Relaxed structures from a DFT study of these cases:
- pseudomorphic Ir on Os(0001)
- Ir (Fm-3m)

They can include metastable forms and reference structures, such as a clean host or a free molecule. Learned potentials proposed many of the starting structures, and made any amorphous part.

Whole layers (IrOs8), relaxed in r2SCAN+rVV10 with the first 2 atoms held:
9
Lattice="2.7307 0 0 1.3654 2.3649 0 0 0 37.1" pbc="T T F"
Os 0 0 2
Os 2.731 1.577 4.155
Os 0 0 6.298
Os 2.731 1.577 8.469
Os 0 0 10.614
Os 2.731 1.576 12.766
Os 1.366 2.365 14.937
Os 2.731 1.576 17.056
Ir 1.366 2.365 19.195

Whole layers (IrOs8), relaxed in r2SCAN+rVV10 with the first 2 atoms held:
9
Lattice="2.7307 0 0 1.3654 2.3649 0 0 0 37.1" pbc="T T F"
Os 0 0 2
Os 2.731 1.577 4.155
Os 2.731 0.001 6.296
Os 2.731 1.579 8.469
Os 2.731 0.004 10.616
Os 2.731 1.581 12.764
Os 2.731 0.005 14.922
Os 2.731 1.583 17.068
Ir 1.365 0.795 19.233

Whole layers (IrOs8), relaxed in PBEsol with the first 2 atoms held:
9
Lattice="2.7284 0 0 1.3642 2.3629 0 0 0 37.0688" pbc="T T F"
Os 0 0 1.998
Os 2.728 1.575 4.151
Os 0 0 6.294
Os 2.728 1.575 8.466
Os 0 0 10.61
Os 2.728 1.575 12.761
Os 0 0 14.934
Os 2.728 1.575 17.053
Ir 0 0 19.188

Whole layers (IrOs8), relaxed in rev-vdW-DF2 with the first 2 atoms held:
9
Lattice="2.7462 0 0 1.3731 2.3783 0 0 0 37.3107" pbc="T T F"
Os 0 0 2.011
Os 2.746 1.585 4.178
Os 2.745 0.001 6.334
Os 2.743 1.587 8.518
Os 2.742 0.003 10.676
Os 2.74 1.589 12.839
Os 2.739 0.004 15.025
Os 2.739 1.59 17.156
Ir 2.738 0.004 19.309

Whole layers (IrOs8), relaxed in RPBE with the first 2 atoms held:
9
Lattice="2.7636 0 0 1.3818 2.3934 0 0 0 37.5471" pbc="T T F"
Os 0 0 2.024
Os 2.764 1.596 4.205
Os 0 0 6.373
Os 2.764 1.596 8.572
Os 0 0 10.742
Os 2.764 1.595 12.919
Os 0 0 15.118
Os 2.764 1.595 17.261
Ir 0 0 19.429

Whole layers (Ir2Os8), relaxed in r2SCAN+rVV10 with the first 2 atoms held:
10
Lattice="2.7307 0 0 1.3654 2.3649 0 0 0 37.1" pbc="T T F"
Os 0 0 2
Os 2.731 1.577 4.155
Os 0 0 6.293
Os 2.731 1.577 8.464
Os 0 0.001 10.614
Os 2.731 1.578 12.757
Os 0.001 0.001 14.922
Os 2.732 1.578 17.053
Ir 0.001 0.002 19.215
Ir 1.366 0.79 21.409

Whole layers (Ir2Os8, net moment 0.2 μB), relaxed in r2SCAN+rVV10 with the first 2 atoms held:
10
Lattice="2.7307 0 0 1.3654 2.3649 0 0 0 37.1" pbc="T T F"
Os 0 0 2
Os 2.731 1.577 4.155
Os 1.366 2.364 6.295
Os 2.732 1.575 8.47
Os 1.367 2.363 10.615
Os 2.733 1.574 12.76
Os 1.369 2.362 14.931
Os 2.734 1.573 17.058
Ir 1.369 2.361 19.213
Ir 2.735 1.573 21.398

Whole layers (Ir2Os8), relaxed in PBEsol with the first 2 atoms held:
10
Lattice="2.7284 0 0 1.3642 2.3629 0 0 0 37.0688" pbc="T T F"
Os 0 0 1.998
Os 2.728 1.575 4.151
Os 0.002 0.002 6.291
Os 2.732 1.58 8.463
Os 0.005 0.007 10.614
Os 2.735 1.584 12.759
Os 0.008 0.01 14.923
Os 2.737 1.586 17.057
Ir 0.01 0.012 19.217
Ir 1.375 0.8 21.407

Whole layers (Ir2Os8), relaxed in rev-vdW-DF2 with the first 2 atoms held:
10
Lattice="2.7462 0 0 1.3731 2.3783 0 0 0 37.3107" pbc="T T F"
Os 0 0 2.011
Os 2.746 1.585 4.178
Os 0 0 6.331
Os 2.746 1.586 8.516
Os 0 0 10.68
Os 2.746 1.586 12.838
Os 0 0 15.016
Os 2.746 1.586 17.161
Ir 0 0 19.337
Ir 1.373 0.793 21.547

Whole layers (Ir2Os8), relaxed in RPBE with the first 2 atoms held:
10
Lattice="2.7636 0 0 1.3818 2.3934 0 0 0 37.5471" pbc="T T F"
Os 0 0 2.024
Os 2.764 1.596 4.205
Os 2.764 0.002 6.37
Os 2.765 1.599 8.569
Os 2.766 0.005 10.745
Os 2.767 1.602 12.915
Os 2.767 0.007 15.107
Os 2.768 1.604 17.264
Ir 0.005 0.009 19.452
Ir 1.387 0.807 21.679

Whole layers (Ir3Os8), relaxed in r2SCAN+rVV10 with the first 2 atoms held:
11
Lattice="2.7307 0 0 1.3654 2.3649 0 0 0 37.1" pbc="T T F"
Os 0 0 2
Os 2.731 1.577 4.155
Os 1.365 2.364 6.297
Os 2.731 1.576 8.465
Os 1.366 2.363 10.615
Os 2.731 1.575 12.768
Os 1.366 2.363 14.922
Os 2.731 1.574 17.053
Ir 1.366 2.362 19.231
Ir 1.366 0.785 21.467
Ir 2.732 1.574 23.612

Whole layers (Ir3Os8), relaxed in r2SCAN+rVV10 with the first 2 atoms held:
11
Lattice="2.7307 0 0 1.3654 2.3649 0 0 0 37.1" pbc="T T F"
Os 0 0 2
Os 2.731 1.577 4.155
Os 0.001 0.001 6.297
Os 2.732 1.579 8.465
Os 2.733 0.004 10.616
Os 2.733 1.581 12.769
Os 2.734 0.006 14.923
Os 2.734 1.584 17.055
Ir 2.735 0.009 19.233
Ir 1.37 0.798 21.473
Ir 2.736 0.01 23.636

Whole layers (Ir3Os8), relaxed in PBEsol with the first 2 atoms held:
11
Lattice="2.7284 0 0 1.3642 2.3629 0 0 0 37.0688" pbc="T T F"
Os 0 0 1.998
Os 2.728 1.575 4.151
Os 2.728 0.002 6.294
Os 2.727 1.579 8.462
Os 2.726 0.005 10.613
Os 2.726 1.582 12.767
Os 2.725 0.008 14.921
Os 2.725 1.584 17.054
Ir 2.725 0.01 19.231
Ir 1.36 0.798 21.463
Ir 2.725 1.586 23.607

Whole layers (Ir3Os8), relaxed in rev-vdW-DF2 with the first 2 atoms held:
11
Lattice="2.7462 0 0 1.3731 2.3783 0 0 0 37.3107" pbc="T T F"
Os 0 0 2.011
Os 2.746 1.585 4.178
Os 1.373 2.378 6.333
Os 2.747 1.584 8.514
Os 1.374 2.376 10.678
Os 2.747 1.583 12.845
Os 1.374 2.375 15.013
Os 2.747 1.582 17.157
Ir 1.374 2.374 19.35
Ir 1.374 0.789 21.6
Ir 2.747 1.581 23.763

Whole layers (Ir3Os8), relaxed in RPBE with the first 2 atoms held:
11
Lattice="2.7636 0 0 1.3818 2.3934 0 0 0 37.5471" pbc="T T F"
Os 0 0 2.024
Os 2.764 1.596 4.205
Os 1.382 2.393 6.373
Os 2.764 1.594 8.567
Os 1.382 2.391 10.743
Os 2.764 1.593 12.923
Os 1.383 2.39 15.104
Os 2.764 1.592 17.26
Ir 1.383 2.389 19.468
Ir 1.383 0.793 21.735
Ir 2.765 1.591 23.913

Whole layers (IrOs8), relaxed in r2SCAN+rVV10 with the first 2 atoms held:
9
Lattice="2.7307 0 0 1.3654 2.3649 0 0 0 37.1" pbc="T T F"
Os 0 0 2
Os 2.731 1.577 4.155
Os 2.73 0 6.294
Os 2.73 1.577 8.464
Os 2.73 0.001 10.619
Os 2.729 1.577 12.768
Os 2.729 0.001 14.905
Ir 2.729 1.578 17.102
Os 2.729 0.001 19.229

Whole layers (IrOs8), relaxed in r2SCAN+rVV10 with the first 2 atoms held:
9
Lattice="2.7307 0 0 1.3654 2.3649 0 0 0 37.1" pbc="T T F"
Os 0 0 2
Os 2.731 1.577 4.155
Os 0 0 6.291
Os 2.731 1.577 8.464
Os 0 0 10.622
Os 2.731 1.577 12.762
Os 0 0 14.895
Ir 2.731 1.577 17.117
Os 1.365 0.789 19.26

Whole layers (IrOs8), relaxed in PBEsol with the first 2 atoms held:
9
Lattice="2.7284 0 0 1.3642 2.3629 0 0 0 37.0688" pbc="T T F"
Os 0 0 1.998
Os 2.728 1.575 4.151
Os 2.726 0.001 6.291
Os 2.724 1.578 8.462
Os 2.722 0.004 10.616
Os 2.721 1.58 12.765
Os 2.719 0.005 14.905
Ir 2.718 1.582 17.098
Os 2.717 0.007 19.222

Whole layers (IrOs8), relaxed in rev-vdW-DF2 with the first 2 atoms held:
9
Lattice="2.7462 0 0 1.3731 2.3783 0 0 0 37.3107" pbc="T T F"
Os 0 0 2.011
Os 2.746 1.585 4.178
Os 2.745 0.001 6.331
Os 2.744 1.587 8.514
Os 2.743 0.002 10.682
Os 2.741 1.588 12.844
Os 2.741 0.003 14.995
Ir 2.74 1.589 17.205
Os 2.739 0.004 19.346

Whole layers (IrOs8), relaxed in RPBE with the first 2 atoms held:
9
Lattice="2.7636 0 0 1.3818 2.3934 0 0 0 37.5471" pbc="T T F"
Os 0 0 2.024
Os 2.764 1.596 4.205
Os 2.762 0.001 6.37
Os 2.76 1.597 8.566
Os 2.759 0.003 10.747
Os 2.757 1.599 12.922
Os 2.756 0.004 15.085
Ir 2.755 1.6 17.311
Os 2.755 0.005 19.464
